Relaxed crystal structures

Ba2CdSbP (Cmc21), relaxed in r2SCAN+rVV10:
{"group": "Cmc2_1", "cell": {"a": 4.639, "b": 19.406, "c": 7.563}, "sites": [["Ba", "4a", 0, 0.0199, 0], ["Ba", "4a", 0, 0.1907, 0.2672], ["Cd", "4a", 0, 0.3844, 0.1068], ["Sb", "4a", 0, 0.1718, 0.7586], ["P", "4a", 0, 0.4335, 0.7894]]}

KBaCdPTe (Cmc21), relaxed in r2SCAN+rVV10:
{"group": "Cmc2_1", "cell": {"a": 4.688, "b": 18.479, "c": 7.834}, "sites": [["Ba", "4a", 0, 0.0374, 0], ["K", "4a", 0, 0.1928, 0.2851], ["Cd", "4a", 0, 0.4174, 0.1277], ["Te", "4a", 0, 0.1704, 0.7133], ["P", "4a", 0, 0.4522, 0.795]]}

KNaCdTe2 (Cmc21), relaxed in r2SCAN+rVV10:
{"group": "Cmc2_1", "cell": {"a": 4.673, "b": 18.933, "c": 7.366}, "sites": [["Na", "4a", 0, 0.0253, 0], ["K", "4a", 0, 0.1957, 0.2756], ["Cd", "4a", 0, 0.4102, 0.1673], ["Te", "4a", 0, 0.1651, 0.7714], ["Te", "4a", 0, 0.4431, 0.7863]]}

RbNaCdTe2 (Cmc21), relaxed in r2SCAN+rVV10:
{"group": "Cmc2_1", "cell": {"a": 4.689, "b": 19.568, "c": 7.455}, "sites": [["Na", "4a", 0, 0.0251, 0], ["Rb", "4a", 0, 0.1965, 0.2714], ["Cd", "4a", 0, 0.4133, 0.1649], ["Te", "4a", 0, 0.1595, 0.7676], ["Te", "4a", 0, 0.4458, 0.7874]]}

KLiCdTe2 (Cmc21), relaxed in r2SCAN+rVV10:
{"group": "Cmc2_1", "cell": {"a": 4.522, "b": 19.043, "c": 7.114}, "sites": [["Li", "4a", 0, 0.0322, 0], ["K", "4a", 0, 0.1943, 0.299], ["Cd", "4a", 0, 0.4101, 0.1761], ["Te", "4a", 0, 0.1645, 0.8022], ["Te", "4a", 0, 0.4453, 0.7864]]}

Na2CdTe2 (Cmc21), relaxed in r2SCAN+rVV10:
{"group": "Cmc2_1", "cell": {"a": 4.609, "b": 17.575, "c": 7.276}, "sites": [["Na", "4a", 0, 0.0272, 0], ["Na", "4a", 0, 0.1934, 0.2962], ["Cd", "4a", 0, 0.4045, 0.1718], ["Te", "4a", 0, 0.178, 0.7773], ["Te", "4a", 0, 0.436, 0.785]]}

NaCdAlAs2 (Cmc21), relaxed in r2SCAN+rVV10:
{"group": "Cmc2_1", "cell": {"a": 4.12, "b": 16.423, "c": 7.014}, "sites": [["Cd", "4a", 0, 0.0921, 0], ["Na", "4a", 0, 0.2322, 0.3003], ["Al", "4a", 0, 0.4273, 0.0736], ["As", "4a", 0, 0.1515, 0.6608], ["As", "4a", 0, 0.4346, 0.7164]]}

NaCaAlAs2 (Cmc21), relaxed in r2SCAN+rVV10:
{"group": "Cmc2_1", "cell": {"a": 4.139, "b": 16.346, "c": 7.145}, "sites": [["Ca", "4a", 0, 0.0411, 0], ["Na", "4a", 0, 0.2061, 0.3199], ["Al", "4a", 0, 0.4081, 0.1404], ["As", "4a", 0, 0.1673, 0.7196], ["As", "4a", 0, 0.4466, 0.7937]]}

NaLiCdTe2 (Cmc21), relaxed in r2SCAN+rVV10:
{"group": "Cmc2_1", "cell": {"a": 4.465, "b": 17.681, "c": 6.96}, "sites": [["Li", "4a", 0, 0.0347, 0], ["Na", "4a", 0, 0.1914, 0.2897], ["Cd", "4a", 0, 0.4023, 0.1792], ["Te", "4a", 0, 0.1784, 0.8103], ["Te", "4a", 0, 0.44, 0.7834]]}

KNaCdTe2 (Pnma), relaxed in r2SCAN+rVV10:
{"group": "Pnma", "cell": {"a": 7.363, "b": 4.673, "c": 18.924}, "sites": [["Na", "4c", 0.9778, 0.25, 0.2751], ["K", "4c", 0.2542, 0.25, 0.4454], ["Cd", "4c", 0.3542, 0.25, 0.6601], ["Te", "4c", 0.75, 0.25, 0.4154], ["Te", "4c", 0.7357, 0.25, 0.693]]}

KNaCdTe2 (P3m1), relaxed in r2SCAN+rVV10:
{"group": "P3m1", "cell": {"a": 4.867, "c": 8.195}, "sites": [["K", "1a", 0, 0, 0], ["Na", "1b", "1/3", "2/3", 0.3507], ["Cd", "1c", "2/3", "1/3", 0.5969], ["Te", "1b", "1/3", "2/3", 0.7263], ["Te", "1c", "2/3", "1/3", 0.2521]]}
